Relaxed structures from a DFT study of In on Ag's site at the intrinsic stacking fault on (111) in Ag (Fm-3m)

They can include metastable forms, forms that only their symmetry keeps from distorting, and reference structures, such as a clean host or a free molecule. Many lattices were held, and may come from another functional. Learned potentials proposed many of the starting structures, and made any amorphous part.

A periodic cell with the fault and a point defect at one site (131 Ag and 1 In atoms), relaxed in r2SCAN:
132
Lattice="8.7106 -5.0291 0 0 10.0582 0 0 0 26.1051" pbc="T T T"
Ag 5.807 -3.353 2.355
Ag 1.452 -0.838 2.352
Ag 4.355 -0.838 2.354
Ag 7.259 -0.838 2.355
Ag 0 1.676 2.352
Ag 2.904 1.676 2.352
Ag 5.807 1.676 2.355
Ag 1.452 4.191 2.354
Ag 4.355 4.191 2.355
Ag 7.259 4.191 2.354
Ag 0 6.705 2.355
Ag 2.904 6.705 2.355
Ag 7.259 -4.19 4.723
Ag 2.903 -1.677 4.723
Ag 5.806 -1.676 4.725
Ag 1.452 0.838 4.718
Ag 4.355 0.839 4.723
Ag 7.259 0.838 4.725
Ag -0.001 3.352 4.723
Ag 2.904 3.352 4.723
Ag 5.808 3.353 4.725
Ag 1.452 5.866 4.725
Ag 4.355 5.867 4.725
Ag 0.001 8.382 4.723
Ag 7.256 -2.513 7.093
Ag 0 0 7.09
Ag 2.903 0 7.09
Ag 5.806 0.002 7.094
Ag 8.709 -0.002 7.094
Ag 1.452 2.514 7.09
Ag 4.359 2.516 7.093
Ag 7.261 2.514 7.094
Ag 2.905 5.027 7.094
Ag 5.808 5.031 7.094
Ag 1.452 7.54 7.093
Ag 4.353 7.543 7.094
Ag 5.803 -3.351 9.466
Ag 8.699 -3.346 9.452
Ag 4.359 -0.84 9.464
Ag 7.255 -0.835 9.466
Ag 2.915 1.683 9.452
Ag 5.812 1.678 9.466
Ag 1.452 4.195 9.464
Ag 4.359 4.194 9.466
Ag 7.255 4.189 9.464
Ag 0 6.701 9.466
Ag 2.904 6.701 9.466
Ag 1.452 9.207 9.452
Ag 5.806 -1.676 11.851
Ag 8.698 -1.658 11.851
In 1.452 0.838 11.853
Ag 4.378 0.84 11.851
Ag 7.259 0.838 11.851
Ag 8.701 3.333 11.851
Ag 2.916 3.371 11.851
Ag 5.808 3.353 11.851
Ag 1.452 5.866 11.851
Ag 4.355 5.867 11.851
Ag 7.237 5.869 11.851
Ag 2.913 8.362 11.851
Ag 5.803 -3.35 14.24
Ag 4.359 -0.84 14.242
Ag 7.255 -0.835 14.24
Ag 5.812 1.679 14.24
Ag 1.452 4.195 14.242
Ag 4.36 4.194 14.24
Ag 7.256 4.189 14.242
Ag 0 6.7 14.24
Ag 2.904 6.7 14.24
Ag 8.698 -3.346 14.254
Ag 2.916 1.683 14.254
Ag 1.452 9.206 14.254
Ag 2.905 -1.677 16.616
Ag 5.809 -1.677 16.617
Ag 1.452 0.838 16.619
Ag 4.357 0.837 16.616
Ag 7.259 0.838 16.618
Ag 0 3.355 16.616
Ag 2.904 3.355 16.616
Ag 5.805 3.352 16.617
Ag 8.709 3.352 16.616
Ag 1.452 5.869 16.617
Ag 4.355 5.867 16.618
Ag 7.257 5.866 16.616
Ag 4.356 -2.514 18.985
Ag 7.26 -2.515 18.985
Ag 0 0 18.986
Ag 2.904 0 18.986
Ag 5.807 0 18.985
Ag 1.452 2.515 18.986
Ag 4.354 2.514 18.985
Ag 7.259 2.515 18.985
Ag 0 5.029 18.985
Ag 2.903 5.029 18.985
Ag 5.807 5.029 18.985
Ag 1.452 7.545 18.985
Ag 5.807 -3.353 21.353
Ag 1.452 -0.838 21.355
Ag 4.355 -0.838 21.354
Ag 7.259 -0.838 21.353
Ag 0 1.676 21.355
Ag 2.903 1.676 21.355
Ag 5.807 1.676 21.353
Ag 1.452 4.191 21.354
Ag 4.355 4.191 21.353
Ag 7.259 4.191 21.354
Ag 0 6.706 21.353
Ag 2.904 6.706 21.353
Ag 7.259 -4.191 23.722
Ag 2.903 -1.676 23.722
Ag 5.807 -1.676 23.722
Ag 1.452 0.838 23.723
Ag 4.355 0.838 23.722
Ag 7.259 0.838 23.722
Ag 0 3.353 23.722
Ag 2.904 3.353 23.722
Ag 5.807 3.353 23.722
Ag 1.452 5.867 23.722
Ag 4.355 5.867 23.722
Ag 0 8.382 23.722
Ag 4.355 -2.514 26.091
Ag 7.259 -2.514 26.091
Ag 0 0 26.091
Ag 2.904 0 26.091
Ag 5.807 0 26.091
Ag 1.452 2.515 26.091
Ag 4.355 2.515 26.091
Ag 7.259 2.515 26.091
Ag 0 5.029 26.091
Ag 2.904 5.029 26.091
Ag 5.807 5.029 26.091
Ag 1.452 7.544 26.091

A periodic cell with the fault and a point defect at one site (131 Ag and 1 In atoms), relaxed in r2SCAN:
132
Lattice="8.7106 -5.0291 0 0 10.0582 0 0 0 26.1051" pbc="T T T"
Ag 1.453 -0.839 2.349
Ag 4.354 -0.839 2.349
Ag 0 1.678 2.349
Ag 2.904 1.676 2.343
Ag 5.807 1.678 2.349
Ag 1.451 4.19 2.349
Ag 4.356 4.19 2.349
Ag 5.807 -3.353 2.354
Ag 7.257 -0.837 2.353
Ag 7.261 4.192 2.353
Ag 0 6.705 2.354
Ag 2.904 6.703 2.353
Ag 7.26 -4.188 4.721
Ag 5.804 -1.677 4.721
Ag 8.706 -1.674 4.719
Ag 1.452 0.839 4.714
Ag 4.355 0.839 4.714
Ag 7.257 0.841 4.721
Ag 2.904 3.352 4.714
Ag 5.811 3.355 4.719
Ag 1.45 5.864 4.721
Ag 4.357 5.864 4.721
Ag 0.003 8.382 4.721
Ag 2.904 8.377 4.719
Ag 7.254 -2.512 7.094
Ag 2.904 -0.014 7.075
Ag 5.809 -0.001 7.09
Ag 8.706 0.003 7.094
Ag 1.44 2.522 7.075
Ag 4.368 2.522 7.075
Ag 7.264 2.517 7.094
Ag 2.904 5.032 7.09
Ag 5.812 5.032 7.094
Ag 8.708 5.028 7.09
Ag 1.452 7.538 7.094
Ag 4.355 7.538 7.094
Ag 5.807 -3.353 9.475
Ag 8.688 -3.353 9.475
Ag 4.367 -0.858 9.475
Ag 7.259 -0.838 9.475
In 2.904 1.676 9.476
Ag 5.83 1.676 9.475
Ag 1.44 4.211 9.475
Ag 4.367 4.211 9.475
Ag 7.259 4.191 9.475
Ag 0 6.705 9.475
Ag 2.904 6.705 9.475
Ag 1.44 9.2 9.475
Ag 5.812 -1.679 11.86
Ag 8.708 -1.675 11.864
Ag 1.439 0.831 11.878
Ag 4.368 0.831 11.878
Ag 7.263 0.836 11.86
Ag 2.904 3.367 11.878
Ag 5.81 3.354 11.864
Ag 8.706 3.35 11.86
Ag 1.452 5.872 11.86
Ag 4.355 5.872 11.86
Ag 7.254 5.865 11.86
Ag 2.904 8.379 11.864
Ag 5.807 -3.353 14.243
Ag 8.708 -3.352 14.242
Ag 4.356 -0.841 14.242
Ag 7.257 -0.837 14.242
Ag 2.904 1.676 14.247
Ag 5.81 1.677 14.242
Ag 1.45 4.193 14.242
Ag 4.357 4.193 14.242
Ag 7.261 4.192 14.242
Ag 0 6.705 14.243
Ag 2.904 6.703 14.242
Ag 1.451 9.217 14.242
Ag 7.259 -4.191 16.615
Ag 2.904 -1.676 16.613
Ag 5.807 -1.677 16.615
Ag 1.451 0.838 16.615
Ag 4.356 0.838 16.615
Ag 7.259 0.838 16.615
Ag 0 3.353 16.613
Ag 2.904 3.354 16.615
Ag 5.807 3.353 16.613
Ag 1.452 5.868 16.615
Ag 4.356 5.868 16.615
Ag 0 8.382 16.615
Ag 4.355 -2.514 18.983
Ag 7.259 -2.515 18.983
Ag 0 0 18.983
Ag 2.904 0 18.983
Ag 5.807 0 18.983
Ag 1.452 2.515 18.983
Ag 4.355 2.515 18.983
Ag 7.258 2.514 18.983
Ag 0 5.029 18.983
Ag 2.904 5.029 18.983
Ag 5.807 5.029 18.983
Ag 1.452 7.544 18.983
Ag 5.807 -3.353 21.35
Ag 1.452 -0.838 21.351
Ag 4.355 -0.838 21.351
Ag 7.259 -0.838 21.351
Ag 0 1.676 21.351
Ag 2.904 1.676 21.351
Ag 5.807 1.676 21.351
Ag 1.452 4.191 21.351
Ag 4.355 4.191 21.351
Ag 7.259 4.191 21.351
Ag 0 6.705 21.35
Ag 2.904 6.706 21.351
Ag 7.259 -4.191 23.719
Ag 2.904 -1.677 23.719
Ag 5.807 -1.676 23.719
Ag 1.452 0.838 23.719
Ag 4.355 0.838 23.719
Ag 7.259 0.839 23.719
Ag 0 3.353 23.719
Ag 2.904 3.353 23.719
Ag 5.807 3.353 23.719
Ag 1.452 5.867 23.719
Ag 4.356 5.867 23.719
Ag 0 8.382 23.719
Ag 4.355 -2.515 26.089
Ag 7.258 -2.514 26.089
Ag 0 0 26.087
Ag 2.904 -0.001 26.085
Ag 5.807 0 26.087
Ag 1.451 2.515 26.085
Ag 4.356 2.515 26.085
Ag 7.259 2.515 26.089
Ag -0.001 5.029 26.089
Ag 2.904 5.029 26.087
Ag 5.808 5.029 26.089
Ag 1.452 7.543 26.089

A periodic cell with the fault and a point defect at one site (131 Ag and 1 In atoms), relaxed in r2SCAN:
132
Lattice="8.7106 -5.0291 0 0 10.0582 0 0 0 26.1051" pbc="T T T"
Ag 5.804 -3.351 2.347
Ag 1.452 -0.838 2.343
Ag 4.355 -0.836 2.35
Ag 7.257 -0.84 2.35
Ag 0 1.676 2.343
Ag 2.907 1.678 2.347
Ag 5.81 1.676 2.35
Ag 1.454 4.189 2.35
Ag 4.356 4.193 2.35
Ag 7.259 4.191 2.343
Ag 0 6.702 2.347
Ag 2.901 6.705 2.35
Ag 7.247 -4.184 4.705
Ag 2.907 -1.678 4.718
Ag 5.804 -1.674 4.722
Ag 1.463 0.845 4.705
Ag 4.359 0.84 4.722
Ag 7.259 0.834 4.722
Ag 0 3.356 4.718
Ag 2.907 3.355 4.722
Ag 5.804 3.351 4.718
Ag 1.452 5.863 4.722
Ag 4.352 5.869 4.722
Ag 0 8.368 4.705
Ag 4.355 -2.515 7.103
Ag 7.248 -2.496 7.103
In 0 0 7.103
Ag 2.925 0 7.103
Ag 5.807 0 7.103
Ag 1.463 2.533 7.103
Ag 4.355 2.515 7.103
Ag 7.248 2.496 7.103
Ag 0 5.029 7.103
Ag 2.904 5.029 7.103
Ag 5.785 5.029 7.103
Ag 1.463 7.525 7.103
Ag 5.804 -3.351 9.488
Ag 1.463 -0.845 9.501
Ag 4.359 -0.84 9.484
Ag 7.259 -0.834 9.484
Ag 0 1.69 9.501
Ag 2.907 1.678 9.488
Ag 5.804 1.674 9.484
Ag 1.452 4.195 9.484
Ag 4.352 4.189 9.484
Ag 7.247 4.184 9.501
Ag 0 6.702 9.488
Ag 2.907 6.703 9.484
Ag 7.259 -4.191 11.866
Ag 2.907 -1.678 11.862
Ag 5.809 -1.676 11.86
Ag 1.452 0.838 11.866
Ag 4.355 0.836 11.86
Ag 7.257 0.84 11.86
Ag 0 3.356 11.862
Ag 2.902 3.353 11.86
Ag 5.804 3.351 11.862
Ag 1.453 5.869 11.86
Ag 4.356 5.865 11.86
Ag 0 8.382 11.866
Ag 5.807 -3.353 14.238
Ag 1.453 -0.839 14.24
Ag 4.356 -0.838 14.237
Ag 7.259 -0.838 14.237
Ag 0 1.677 14.24
Ag 2.903 1.676 14.238
Ag 5.807 1.676 14.237
Ag 1.452 4.192 14.237
Ag 4.355 4.191 14.237
Ag 7.258 4.19 14.24
Ag 0 6.706 14.238
Ag 2.904 6.705 14.237
Ag 7.259 -4.191 16.612
Ag 2.904 -1.676 16.61
Ag 5.808 -1.676 16.61
Ag 1.452 0.838 16.612
Ag 4.355 0.838 16.61
Ag 7.259 0.839 16.61
Ag 0 3.353 16.61
Ag 2.903 3.353 16.61
Ag 5.807 3.353 16.61
Ag 1.452 5.868 16.61
Ag 4.356 5.867 16.61
Ag 0 8.382 16.612
Ag 4.356 -2.515 18.979
Ag 7.259 -2.515 18.979
Ag 0 0 18.98
Ag 2.903 0 18.979
Ag 5.807 0 18.979
Ag 1.451 2.514 18.979
Ag 4.355 2.514 18.979
Ag 7.259 2.515 18.979
Ag 0 5.029 18.979
Ag 2.904 5.029 18.979
Ag 5.807 5.029 18.979
Ag 1.452 7.544 18.979
Ag 5.807 -3.353 21.348
Ag 1.452 -0.838 21.348
Ag 4.355 -0.838 21.348
Ag 7.259 -0.838 21.348
Ag 0 1.676 21.348
Ag 2.903 1.676 21.348
Ag 5.807 1.676 21.348
Ag 1.452 4.191 21.348
Ag 4.355 4.191 21.348
Ag 7.259 4.191 21.348
Ag 0 6.706 21.348
Ag 2.903 6.705 21.348
Ag 7.258 -4.191 23.714
Ag 2.903 -1.676 23.716
Ag 5.807 -1.676 23.717
Ag 1.452 0.839 23.714
Ag 4.355 0.838 23.717
Ag 7.259 0.838 23.717
Ag 0 3.352 23.716
Ag 2.904 3.353 23.717
Ag 5.807 3.353 23.716
Ag 1.452 5.867 23.717
Ag 4.355 5.867 23.717
Ag 0 8.381 23.714
Ag 4.354 -2.514 26.087
Ag 7.258 -2.515 26.084
Ag 0 0 26.079
Ag 2.904 0.001 26.084
Ag 5.807 0 26.087
Ag 1.453 2.514 26.084
Ag 4.357 2.515 26.087
Ag 7.26 2.514 26.084
Ag 0 5.027 26.087
Ag 2.904 5.029 26.087
Ag 5.807 5.03 26.084
Ag 1.451 7.543 26.084

A periodic cell with the fault and a point defect at one site (131 Ag and 1 In atoms), relaxed in r2SCAN:
132
Lattice="8.7106 -5.0291 0 0 10.0582 0 0 0 26.1051" pbc="T T T"
Ag 5.807 -3.353 2.359
Ag 8.689 -3.353 2.359
Ag 4.366 -0.857 2.359
Ag 7.259 -0.838 2.359
In 2.904 1.676 2.359
Ag 5.829 1.676 2.359
Ag 1.441 4.21 2.359
Ag 4.366 4.21 2.359
Ag 7.259 4.191 2.359
Ag 0 6.705 2.359
Ag 2.904 6.705 2.359
Ag 1.441 9.201 2.359
Ag 5.811 -1.679 4.739
Ag 8.707 -1.674 4.743
Ag 7.263 0.836 4.739
Ag 5.811 3.355 4.743
Ag 8.707 3.35 4.739
Ag 1.452 5.872 4.739
Ag 4.356 5.872 4.739
Ag 7.255 5.865 4.739
Ag 2.904 8.378 4.743
Ag 1.44 0.831 4.757
Ag 4.367 0.831 4.757
Ag 2.904 3.366 4.757
Ag 4.357 -2.513 7.112
Ag 7.26 -2.517 7.112
Ag 2.904 0 7.118
Ag 5.81 -0.002 7.115
Ag 1.452 2.514 7.118
Ag 4.355 2.514 7.118
Ag 7.258 2.512 7.112
Ag 0.002 5.03 7.112
Ag 2.904 5.033 7.115
Ag 5.805 5.03 7.112
Ag 8.707 5.027 7.115
Ag 1.45 7.545 7.112
Ag 5.807 -3.353 9.481
Ag 1.451 -0.838 9.484
Ag 4.356 -0.838 9.484
Ag 7.26 -0.839 9.481
Ag 0 1.676 9.484
Ag 2.904 1.676 9.489
Ag 5.807 1.676 9.484
Ag 1.452 4.191 9.484
Ag 4.355 4.191 9.484
Ag 7.258 4.19 9.481
Ag 0 6.705 9.481
Ag 2.904 6.707 9.481
Ag 7.259 -4.191 11.855
Ag 2.904 -1.676 11.856
Ag 5.807 -1.676 11.855
Ag 1.451 0.838 11.857
Ag 4.356 0.838 11.857
Ag 7.259 0.838 11.855
Ag 0 3.353 11.856
Ag 2.904 3.353 11.857
Ag 5.807 3.353 11.856
Ag 1.452 5.867 11.855
Ag 4.355 5.867 11.855
Ag 0 8.382 11.855
Ag 5.807 -3.353 14.231
Ag 1.452 -0.838 14.232
Ag 4.355 -0.838 14.232
Ag 7.259 -0.838 14.232
Ag 0 1.676 14.232
Ag 2.904 1.676 14.232
Ag 5.807 1.676 14.232
Ag 1.452 4.191 14.232
Ag 4.355 4.191 14.232
Ag 7.259 4.191 14.232
Ag 0 6.705 14.231
Ag 2.904 6.705 14.232
Ag 7.259 -4.191 16.604
Ag 2.904 -1.676 16.605
Ag 5.807 -1.676 16.604
Ag 1.452 0.838 16.604
Ag 4.355 0.838 16.604
Ag 7.259 0.838 16.604
Ag 0 3.353 16.605
Ag 2.904 3.353 16.604
Ag 5.807 3.353 16.605
Ag 1.452 5.867 16.604
Ag 4.355 5.867 16.604
Ag 0 8.382 16.604
Ag 4.355 -2.515 18.974
Ag 7.259 -2.514 18.974
Ag 0 0 18.973
Ag 2.904 -0.001 18.971
Ag 5.807 0 18.973
Ag 1.451 2.515 18.971
Ag 4.356 2.515 18.971
Ag 7.259 2.515 18.974
Ag 0 5.029 18.974
Ag 2.904 5.029 18.973
Ag 5.807 5.029 18.974
Ag 1.452 7.543 18.974
Ag 5.807 -3.353 21.344
Ag 1.453 -0.839 21.341
Ag 4.355 -0.839 21.341
Ag 7.257 -0.837 21.343
Ag 0 1.677 21.341
Ag 2.904 1.676 21.335
Ag 5.807 1.677 21.341
Ag 1.451 4.191 21.341
Ag 4.356 4.191 21.341
Ag 7.26 4.192 21.343
Ag 0 6.705 21.344
Ag 2.904 6.704 21.343
Ag 7.26 -4.188 23.712
Ag 5.805 -1.677 23.712
Ag 8.707 -1.674 23.709
Ag 1.452 0.838 23.705
Ag 4.355 0.838 23.705
Ag 7.258 0.841 23.712
Ag 2.904 3.353 23.705
Ag 5.811 3.355 23.709
Ag 1.45 5.865 23.712
Ag 4.357 5.865 23.712
Ag 0.003 8.381 23.712
Ag 2.904 8.378 23.709
Ag 7.255 -2.512 26.084
Ag 2.904 -0.014 26.066
Ag 5.811 -0.002 26.079
Ag 8.707 0.002 26.084
Ag 1.44 2.521 26.066
Ag 4.367 2.521 26.066
Ag 7.263 2.517 26.084
Ag 2.904 5.033 26.079
Ag 5.811 5.031 26.084
Ag 8.707 5.027 26.079
Ag 1.452 7.539 26.084
Ag 4.355 7.539 26.084

A periodic cell with the fault and a point defect at one site (131 Ag and 1 In atoms), relaxed in r2SCAN:
132
Lattice="8.7106 -5.0291 0 0 10.0582 0 0 0 26.1051" pbc="T T T"
Ag 5.804 -3.351 2.373
Ag 1.464 -0.845 2.386
Ag 4.359 -0.84 2.368
Ag 7.259 -0.834 2.368
Ag 0 1.69 2.386
Ag 2.907 1.678 2.373
Ag 5.803 1.674 2.368
Ag 1.452 4.195 2.368
Ag 4.351 4.189 2.368
Ag 7.247 4.184 2.386
Ag 0 6.702 2.373
Ag 2.907 6.703 2.368
Ag 7.259 -4.191 4.747
Ag 2.907 -1.678 4.743
Ag 5.81 -1.676 4.741
Ag 1.452 0.838 4.747
Ag 4.355 0.836 4.741
Ag 7.257 0.84 4.741
Ag 0 3.357 4.743
Ag 2.901 3.353 4.741
Ag 5.804 3.351 4.743
Ag 1.454 5.869 4.741
Ag 4.356 5.865 4.741
Ag 0 8.382 4.747
Ag 4.357 -2.515 7.109
Ag 7.26 -2.514 7.112
Ag 0 0 7.117
Ag 2.904 -0.001 7.112
Ag 5.807 0 7.109
Ag 1.451 2.515 7.112
Ag 4.354 2.514 7.109
Ag 7.258 2.515 7.112
Ag 0 5.031 7.109
Ag 2.904 5.029 7.109
Ag 5.807 5.028 7.112
Ag 1.453 7.544 7.112
Ag 5.807 -3.353 9.48
Ag 1.452 -0.839 9.482
Ag 4.355 -0.838 9.479
Ag 7.259 -0.838 9.479
Ag 0 1.677 9.482
Ag 2.903 1.676 9.48
Ag 5.807 1.676 9.479
Ag 1.452 4.191 9.479
Ag 4.355 4.191 9.479
Ag 7.258 4.191 9.482
Ag 0 6.706 9.48
Ag 2.904 6.705 9.479
Ag 7.259 -4.191 11.852
Ag 2.903 -1.676 11.852
Ag 5.807 -1.676 11.852
Ag 1.452 0.838 11.852
Ag 4.355 0.838 11.852
Ag 7.259 0.838 11.852
Ag 0 3.352 11.852
Ag 2.903 3.353 11.852
Ag 5.807 3.353 11.852
Ag 1.452 5.867 11.852
Ag 4.355 5.867 11.852
Ag 0 8.382 11.852
Ag 5.807 -3.353 14.228
Ag 1.452 -0.838 14.228
Ag 4.355 -0.838 14.229
Ag 7.259 -0.838 14.229
Ag 0 1.677 14.228
Ag 2.903 1.676 14.228
Ag 5.807 1.676 14.229
Ag 1.452 4.191 14.229
Ag 4.355 4.191 14.229
Ag 7.259 4.191 14.228
Ag 0 6.706 14.228
Ag 2.903 6.705 14.229
Ag 7.258 -4.191 16.599
Ag 2.903 -1.676 16.6
Ag 5.807 -1.676 16.601
Ag 1.452 0.839 16.599
Ag 4.355 0.838 16.601
Ag 7.259 0.838 16.601
Ag 0 3.352 16.6
Ag 2.904 3.353 16.601
Ag 5.807 3.353 16.6
Ag 1.452 5.867 16.601
Ag 4.355 5.867 16.601
Ag 0 8.381 16.599
Ag 4.354 -2.514 18.971
Ag 7.258 -2.515 18.968
Ag 0 0 18.963
Ag 2.904 0.001 18.968
Ag 5.807 0 18.971
Ag 1.453 2.514 18.968
Ag 4.357 2.515 18.971
Ag 7.26 2.514 18.968
Ag 0 5.027 18.971
Ag 2.904 5.029 18.971
Ag 5.807 5.03 18.968
Ag 1.451 7.543 18.968
Ag 5.804 -3.351 21.338
Ag 1.452 -0.838 21.333
Ag 4.355 -0.836 21.34
Ag 7.257 -0.84 21.34
Ag 0 1.676 21.333
Ag 2.907 1.678 21.338
Ag 5.81 1.676 21.34
Ag 1.454 4.189 21.34
Ag 4.356 4.193 21.34
Ag 7.259 4.191 21.333
Ag 0 6.701 21.338
Ag 2.901 6.705 21.34
Ag 7.247 -4.184 23.694
Ag 2.907 -1.678 23.708
Ag 5.803 -1.674 23.712
Ag 1.464 0.845 23.694
Ag 4.359 0.84 23.712
Ag 7.259 0.834 23.712
Ag 0 3.357 23.708
Ag 2.907 3.355 23.712
Ag 5.804 3.351 23.708
Ag 1.452 5.863 23.712
Ag 4.351 5.869 23.712
Ag 0 8.368 23.694
Ag 4.355 -2.515 26.093
Ag 7.248 -2.495 26.093
In 0 0 26.093
Ag 2.926 0 26.093
Ag 5.807 0 26.093
Ag 1.463 2.534 26.093
Ag 4.355 2.515 26.093
Ag 7.248 2.495 26.093
Ag 0 5.029 26.093
Ag 2.904 5.029 26.093
Ag 5.785 5.029 26.093
Ag 1.463 7.524 26.093
